Relaxed structures: P-3m1 Ge2Sb2Te5(0001) on Fm-3m SrS(100)

6 cells of Ge2Sb2Te5(0001) on 5 of SrS(100), with [11-20] along [011]; the film is strained by +0.4% and −3.4% in the plane and +1.7% along its normal. The learned potential PET-MAD placed the film on the substrate, for up to three pairs of terminations. DFT then relaxed up to 6 Å on each side of the interface, with the rest of the substrate held and the rest of the film rigid, and the same atoms of each slab alone.

The interface (24 Ge, 30 S, 24 Sb, 30 Sr and 60 Te atoms), relaxed in r2SCAN+rVV10:
168
Lattice="4.2603 0 0 0 21.3013 0 0 0 64" pbc="T T F"
S 0.004 0.003 6.779
Sr 2.134 2.133 6.825
S 0.004 4.264 6.779
Sr 2.134 6.393 6.825
S 0.004 8.524 6.779
Sr 2.134 10.653 6.825
S 0.004 12.784 6.779
Sr 2.134 14.913 6.825
S 0.004 17.044 6.779
Sr 2.134 19.174 6.825
Sr 0.005 0.004 9.767
S 2.133 2.134 9.783
Sr 0.005 4.264 9.767
S 2.133 6.395 9.783
Sr 0.005 8.524 9.767
S 2.133 10.655 9.783
Sr 0.005 12.785 9.767
S 2.133 14.915 9.783
Sr 0.005 17.045 9.767
S 2.133 19.175 9.783
S 0 0 12.789
Sr 2.13 2.13 12.789
S 0 4.26 12.789
Sr 2.13 6.39 12.789
S 0 8.521 12.789
Sr 2.13 10.651 12.789
S 0 12.781 12.789
Sr 2.13 14.911 12.789
S 0 17.041 12.789
Sr 2.13 19.171 12.789
Sr 0 0 15.802
S 2.13 2.13 15.802
Sr 0 4.26 15.802
S 2.13 6.39 15.802
Sr 0 8.521 15.802
S 2.13 10.651 15.802
Sr 0 12.781 15.802
S 2.13 14.911 15.802
Sr 0 17.041 15.802
S 2.13 19.171 15.802
S 4.258 -0.001 18.816
Sr 2.127 2.13 18.816
S 4.258 4.261 18.82
Sr 2.13 6.392 18.82
S 0 8.52 18.811
Sr 2.128 10.65 18.818
S 4.258 12.78 18.801
Sr 2.129 14.909 18.817
S 0 17.04 18.807
Sr 2.13 19.169 18.817
S 2.098 2.127 21.794
Sr 4.255 4.264 21.806
S 2.151 6.398 21.802
Sr 0.007 8.53 21.792
S 2.118 10.657 21.802
Sr 4.244 12.782 21.774
S 2.122 14.905 21.8
Sr 0.01 17.032 21.785
S 2.149 19.16 21.798
Sr 4.253 21.292 21.796
Te 3.169 2.185 25.165
Te 0.97 5.705 25.168
Te 3.142 9.274 25.162
Te 1.003 12.862 25.172
Te 3.136 16.436 25.159
Te 0.977 19.983 25.161
Sb 0.956 1.04 26.931
Sb 3.163 4.558 26.925
Sb 0.934 8.105 26.919
Sb 3.171 11.669 26.904
Sb 0.944 15.249 26.909
Sb 3.156 18.805 26.905
Te 0.992 10.547 28.922
Te 3.14 14.105 28.911
Te 0.98 17.666 28.937
Te 0.977 3.459 28.988
Te 3.144 7.001 28.958
Te 3.156 21.214 28.976
Ge 3.112 2.31 30.647
Ge 0.982 5.86 30.647
Ge 3.112 9.41 30.647
Ge 0.982 12.96 30.647
Ge 3.112 16.511 30.647
Ge 0.982 20.061 30.647
Te 0.998 1.127 32.393
Te 3.128 4.677 32.393
Te 0.998 8.227 32.393
Te 3.128 11.777 32.393
Te 0.998 15.327 32.393
Te 3.128 18.878 32.393
Ge 0.98 3.501 34.139
Ge 3.11 7.051 34.139
Ge 0.98 10.601 34.139
Ge 3.11 14.151 34.139
Ge 0.98 17.701 34.139
Ge 3.11 21.252 34.139
Te 3.124 2.328 35.823
Te 0.994 5.878 35.823
Te 3.124 9.428 35.823
Te 0.994 12.979 35.823
Te 3.124 16.529 35.823
Te 0.994 20.079 35.823
Sb 0.984 1.152 37.884
Sb 3.114 4.703 37.884
Sb 0.984 8.253 37.884
Sb 3.114 11.803 37.884
Sb 0.984 15.353 37.884
Sb 3.114 18.904 37.884
Te 0.995 3.54 39.612
Te 3.125 7.09 39.612
Te 0.995 10.64 39.612
Te 3.125 14.19 39.612
Te 0.995 17.741 39.612
Te 3.125 21.291 39.612
Te 3.124 2.26 42.79
Te 0.994 5.81 42.79
Te 3.124 9.361 42.79
Te 0.994 12.911 42.79
Te 3.124 16.461 42.79
Te 0.994 20.011 42.79
Sb 0.986 1.105 44.522
Sb 3.116 4.655 44.522
Sb 0.986 8.205 44.522
Sb 3.116 11.755 44.522
Sb 0.986 15.306 44.522
Sb 3.116 18.856 44.522
Te 0.996 3.474 46.587
Te 3.126 7.024 46.587
Te 0.996 10.574 46.587
Te 3.126 14.124 46.587
Te 0.996 17.674 46.587
Te 3.126 21.225 46.587
Ge 3.112 2.31 48.27
Ge 0.982 5.86 48.27
Ge 3.112 9.41 48.27
Ge 0.982 12.96 48.27
Ge 3.112 16.511 48.27
Ge 0.982 20.061 48.27
Te 0.998 1.127 50.016
Te 3.128 4.677 50.016
Te 0.998 8.227 50.016
Te 3.128 11.777 50.016
Te 0.998 15.327 50.016
Te 3.128 18.878 50.016
Ge 0.98 3.501 51.762
Ge 3.11 7.051 51.762
Ge 0.98 10.601 51.762
Ge 3.11 14.151 51.762
Ge 0.98 17.701 51.762
Ge 3.11 21.252 51.762
Te 3.126 2.358 53.442
Te 0.996 5.908 53.442
Te 3.126 9.458 53.442
Te 0.996 13.009 53.442
Te 3.126 16.559 53.442
Te 0.996 20.109 53.442
Sb 0.988 1.213 55.486
Sb 3.118 4.763 55.486
Sb 0.988 8.313 55.486
Sb 3.118 11.863 55.486
Sb 0.988 15.414 55.486
Sb 3.118 18.964 55.486
Te 3.129 0.062 57.217
Te 0.999 3.612 57.217
Te 3.129 7.162 57.217
Te 0.999 10.712 57.217
Te 3.129 14.262 57.217
Te 0.999 17.813 57.217

The strained slab of P-3m1 Ge2Sb2Te5(0001) alone (24 Ge, 24 Sb and 60 Te atoms), relaxed in r2SCAN+rVV10:
108
Lattice="4.2603 0 0 0 21.3013 0 0 0 46.08" pbc="T T F"
Te 3.127 2.203 7.021
Te 0.997 5.753 7.019
Te 3.128 9.303 7.019
Te 0.997 12.853 7.021
Te 3.127 16.404 7.02
Te 0.998 19.954 7.02
Sb 0.986 1.034 8.753
Sb 3.116 4.585 8.754
Sb 0.987 8.134 8.752
Sb 3.116 11.685 8.754
Sb 0.986 15.236 8.754
Sb 3.117 18.786 8.754
Te 0.997 3.459 10.79
Te 3.127 7.01 10.789
Te 0.997 10.56 10.789
Te 3.127 14.111 10.79
Te 0.997 17.661 10.79
Te 3.127 21.211 10.789
Ge 3.109 2.311 12.487
Ge 0.979 5.861 12.487
Ge 3.109 9.411 12.487
Ge 0.979 12.961 12.487
Ge 3.109 16.512 12.487
Ge 0.979 20.062 12.487
Te 0.995 1.127 14.233
Te 3.125 4.678 14.233
Te 0.995 8.228 14.233
Te 3.125 11.778 14.233
Te 0.995 15.328 14.233
Te 3.125 18.879 14.233
Ge 0.977 3.502 15.979
Ge 3.107 7.052 15.979
Ge 0.977 10.602 15.979
Ge 3.107 14.152 15.979
Ge 0.977 17.703 15.979
Ge 3.107 21.253 15.979
Te 3.122 2.329 17.663
Te 0.991 5.879 17.663
Te 3.122 9.429 17.663
Te 0.991 12.98 17.663
Te 3.122 16.53 17.663
Te 0.991 20.08 17.663
Sb 0.981 1.153 19.724
Sb 3.111 4.704 19.724
Sb 0.981 8.254 19.724
Sb 3.111 11.804 19.724
Sb 0.981 15.354 19.724
Sb 3.111 18.904 19.724
Te 0.992 3.541 21.452
Te 3.122 7.091 21.452
Te 0.992 10.641 21.452
Te 3.122 14.191 21.452
Te 0.992 17.741 21.452
Te 3.122 21.292 21.452
Te 3.121 2.261 24.629
Te 0.991 5.811 24.629
Te 3.121 9.362 24.629
Te 0.991 12.912 24.629
Te 3.121 16.462 24.629
Te 0.991 20.012 24.629
Sb 0.983 1.106 26.362
Sb 3.113 4.656 26.362
Sb 0.983 8.206 26.362
Sb 3.113 11.757 26.362
Sb 0.983 15.307 26.362
Sb 3.113 18.857 26.362
Te 0.993 3.474 28.427
Te 3.123 7.025 28.427
Te 0.993 10.575 28.427
Te 3.123 14.125 28.427
Te 0.993 17.675 28.427
Te 3.123 21.226 28.427
Ge 3.109 2.311 30.11
Ge 0.979 5.861 30.11
Ge 3.109 9.411 30.11
Ge 0.979 12.961 30.11
Ge 3.109 16.512 30.11
Ge 0.979 20.062 30.11
Te 0.995 1.127 31.856
Te 3.125 4.678 31.856
Te 0.995 8.228 31.856
Te 3.125 11.778 31.856
Te 0.995 15.328 31.856
Te 3.125 18.879 31.856
Ge 0.977 3.502 33.602
Ge 3.107 7.052 33.602
Ge 0.977 10.602 33.602
Ge 3.107 14.152 33.602
Ge 0.977 17.703 33.602
Ge 3.107 21.253 33.602
Te 3.123 2.359 35.282
Te 0.993 5.909 35.282
Te 3.123 9.459 35.282
Te 0.993 13.009 35.282
Te 3.123 16.56 35.282
Te 0.993 20.11 35.282
Sb 0.985 1.214 37.326
Sb 3.115 4.764 37.326
Sb 0.985 8.314 37.326
Sb 3.115 11.864 37.326
Sb 0.985 15.415 37.326
Sb 3.115 18.965 37.326
Te 3.126 0.063 39.056
Te 0.996 3.613 39.056
Te 3.126 7.163 39.056
Te 0.996 10.713 39.056
Te 3.126 14.264 39.056
Te 0.996 17.814 39.056
